Relaxed structures: F-43m AlP(110) on P-3m1 BaMg2As2(0001)

4 cells of AlP(110) on 5 of BaMg2As2(0001), with [1-10] along [1-100]; the film is strained by +2.2% and +0.2% in the plane and −0.7% along its normal. The learned potential PET-MAD placed the film on the substrate, for up to three pairs of terminations. DFT then relaxed up to 6 Å on each side of the interface, with the rest of the substrate held and the rest of the film rigid, and the same atoms of each slab alone.

The interface (40 Al, 30 As, 15 Ba, 30 Mg and 40 P atoms), relaxed in r2SCAN+rVV10:
155
Lattice="0 7.7389 0 -11.1701 -3.8694 0 0 0 53.76" pbc="T T F"
Mg -8.941 -2.578 6.542
Mg -6.707 1.292 6.542
Mg -2.239 1.292 6.542
Mg -4.473 5.161 6.542
Mg -0.004 5.161 6.542
As -6.705 -1.29 7.118
As -8.939 2.58 7.118
As -4.471 2.58 7.118
As -0.003 2.58 7.118
As -2.237 6.449 7.118
Ba -11.168 -3.865 9.315
Ba -8.934 0.005 9.315
Ba -4.466 0.005 9.315
Ba -6.7 3.874 9.315
Ba -2.232 3.874 9.315
As -8.936 -2.58 11.421
As -6.702 1.29 11.421
As -2.234 1.29 11.421
As -4.468 5.159 11.421
As 0 5.159 11.421
Mg -6.702 -1.29 12.22
Mg -8.936 2.58 12.22
Mg -4.468 2.58 12.22
Mg 0 2.58 12.22
Mg -2.234 6.449 12.22
Mg -8.936 -2.58 14.117
Mg -6.702 1.29 14.117
Mg -2.234 1.29 14.117
Mg -4.468 5.159 14.117
Mg 0 5.159 14.117
As -6.702 -1.29 14.915
As -8.936 2.58 14.915
As -4.468 2.58 14.915
As 0 2.58 14.915
As -2.234 6.449 14.915
Ba -8.936 0 17.033
Ba -4.468 0 17.033
Ba 0 0 17.033
Ba -6.702 3.869 17.033
Ba -2.234 3.869 17.033
As -8.936 -2.58 19.15
As -6.702 1.29 19.15
As -2.234 1.29 19.15
As -4.468 5.159 19.15
As 0 5.159 19.15
Mg -6.702 -1.29 19.949
Mg -8.936 2.58 19.949
Mg -4.468 2.58 19.949
Mg 0 2.58 19.949
Mg -2.234 6.449 19.949
Mg -8.936 -2.58 21.846
Mg -6.702 1.29 21.846
Mg -2.234 1.29 21.846
Mg -4.468 5.159 21.846
Mg 0 5.159 21.846
As -6.702 -1.29 22.644
As -8.936 2.58 22.644
As -4.468 2.58 22.644
As 0 2.58 22.644
As -2.234 6.449 22.644
Ba -4.447 -0.079 24.721
Ba -8.97 -0.013 24.748
Ba -6.704 3.898 24.725
Ba -11.137 3.873 24.835
Ba -2.244 3.913 24.761
As -6.665 1.263 26.439
As -2.347 1.297 26.617
As -10.87 1.346 27.056
As -4.371 5.184 27.252
As -9.137 -2.594 27.421
Mg -4.559 2.506 27.485
Mg -0.344 2.684 27.535
Mg -6.879 -1.09 27.654
Mg -8.404 2.603 27.83
Mg -2.031 6.635 27.779
Al -10.771 1.15 29.719
P -6.311 3.032 29.721
Al -4.895 4.986 29.741
Al -10.339 -2.745 29.789
P -0.727 7.05 29.898
P -6.247 -0.853 30.005
P -0.643 2.965 29.955
Al -5.187 1.119 30.388
P -9.082 1.137 31.582
P -8.994 -2.803 31.735
Al -7.622 3.01 31.747
P -3.44 4.966 31.663
Al -7.726 -0.812 31.802
P -3.418 1.124 31.846
Al -2.041 3.055 31.793
Al -2.052 6.91 31.79
Al -10.437 -2.777 33.649
Al -10.412 1.116 33.608
Al -4.84 4.983 33.623
P -6.263 -0.828 33.682
Al -4.885 1.105 33.727
P -6.241 3.046 33.673
P -0.635 3.047 33.692
P -0.655 6.9 33.695
P -9.038 -2.763 35.586
Al -7.649 -0.829 35.586
P -9.038 1.106 35.586
P -3.453 1.106 35.586
Al -7.649 3.04 35.586
Al -2.064 3.04 35.586
P -3.453 4.975 35.586
Al -2.064 6.91 35.586
Al -10.441 -2.764 37.504
P -6.246 -0.829 37.504
Al -10.441 1.106 37.504
Al -4.856 1.106 37.504
P -6.246 3.041 37.504
P -0.661 3.041 37.504
Al -4.856 4.975 37.504
P -0.661 6.91 37.504
P -9.038 -2.763 39.422
Al -7.649 -0.829 39.421
P -9.038 1.106 39.422
P -3.453 1.106 39.422
Al -7.649 3.04 39.421
Al -2.064 3.04 39.421
P -3.453 4.975 39.422
Al -2.064 6.91 39.421
Al -10.441 -2.764 41.339
P -6.246 -0.829 41.339
Al -10.441 1.106 41.339
Al -4.856 1.106 41.339
P -6.246 3.041 41.339
P -0.661 3.041 41.339
Al -4.856 4.975 41.339
P -0.661 6.91 41.339
Al -7.662 -0.827 43.231
Al -7.662 3.043 43.231
Al -2.077 3.043 43.231
Al -2.077 6.912 43.231
P -9.06 -2.761 43.269
P -9.06 1.108 43.269
P -3.475 1.108 43.269
P -3.475 4.977 43.269
Al -10.443 -2.765 45.242
P -6.244 -0.829 45.159
Al -10.443 1.105 45.242
Al -4.858 1.104 45.242
P -6.244 3.04 45.159
P -0.658 3.04 45.159
Al -4.858 4.974 45.242
P -0.658 6.909 45.159
Al -8.056 -0.828 46.633
Al -2.471 -0.828 46.633
Al -8.056 3.041 46.633
Al -2.471 3.041 46.633
P -9.168 -2.765 47.235
P -9.168 1.104 47.235
P -3.583 1.104 47.235
P -3.583 4.974 47.235

The strained slab of F-43m AlP(110) alone (40 Al and 40 P atoms), relaxed in r2SCAN+rVV10:
80
Lattice="0 7.7389 0 -11.1701 -3.8694 0 0 0 30.72" pbc="T T F"
P -6.369 -0.829 6.573
P -6.368 3.04 6.574
P -0.783 3.04 6.574
P -0.783 6.909 6.574
Al -10.832 -2.764 7.177
Al -10.833 1.105 7.178
Al -5.247 1.105 7.177
Al -5.248 4.975 7.178
Al -7.636 -0.83 8.568
Al -7.636 3.04 8.568
Al -2.051 3.04 8.568
Al -2.051 6.909 8.568
P -9.026 -2.765 8.656
P -9.026 1.105 8.655
P -3.441 1.106 8.655
P -3.441 4.974 8.656
P -6.266 -0.829 10.549
P -6.265 3.04 10.549
P -0.681 3.04 10.549
P -0.681 6.909 10.549
Al -10.448 -2.764 10.585
Al -10.448 1.105 10.586
Al -4.862 1.105 10.585
Al -4.863 4.975 10.586
P -9.034 -2.765 12.486
Al -7.644 -0.831 12.485
P -9.034 1.105 12.486
P -3.449 1.104 12.486
Al -7.644 3.039 12.485
Al -2.059 3.039 12.485
P -3.449 4.974 12.486
Al -2.059 6.908 12.485
Al -10.437 -2.765 14.403
P -6.241 -0.83 14.403
Al -10.437 1.104 14.403
Al -4.852 1.104 14.403
P -6.241 3.039 14.403
P -0.656 3.039 14.403
Al -4.852 4.974 14.403
P -0.656 6.909 14.403
P -9.034 -2.765 16.321
Al -7.644 -0.831 16.32
P -9.034 1.105 16.321
P -3.449 1.104 16.321
Al -7.644 3.039 16.32
Al -2.059 3.039 16.32
P -3.449 4.974 16.321
Al -2.059 6.908 16.32
Al -10.437 -2.765 18.238
P -6.241 -0.83 18.238
Al -10.437 1.104 18.238
Al -4.852 1.104 18.238
P -6.241 3.039 18.238
P -0.656 3.039 18.238
Al -4.852 4.974 18.238
P -0.656 6.909 18.238
Al -7.658 -0.828 20.131
Al -7.658 3.041 20.131
Al -2.073 3.041 20.131
Al -2.073 6.91 20.131
P -9.056 -2.763 20.168
P -9.056 1.106 20.168
P -3.471 1.106 20.168
P -3.471 4.976 20.168
Al -10.438 -2.766 22.141
P -6.239 -0.831 22.058
Al -10.438 1.103 22.141
Al -4.853 1.103 22.141
P -6.239 3.038 22.058
P -0.654 3.038 22.058
Al -4.853 4.972 22.141
P -0.654 6.908 22.058
Al -8.052 -0.83 23.532
Al -2.467 -0.83 23.532
Al -8.052 3.04 23.532
Al -2.467 3.04 23.532
P -9.163 -2.767 24.134
P -9.163 1.103 24.134
P -3.578 1.103 24.134
P -3.578 4.972 24.134
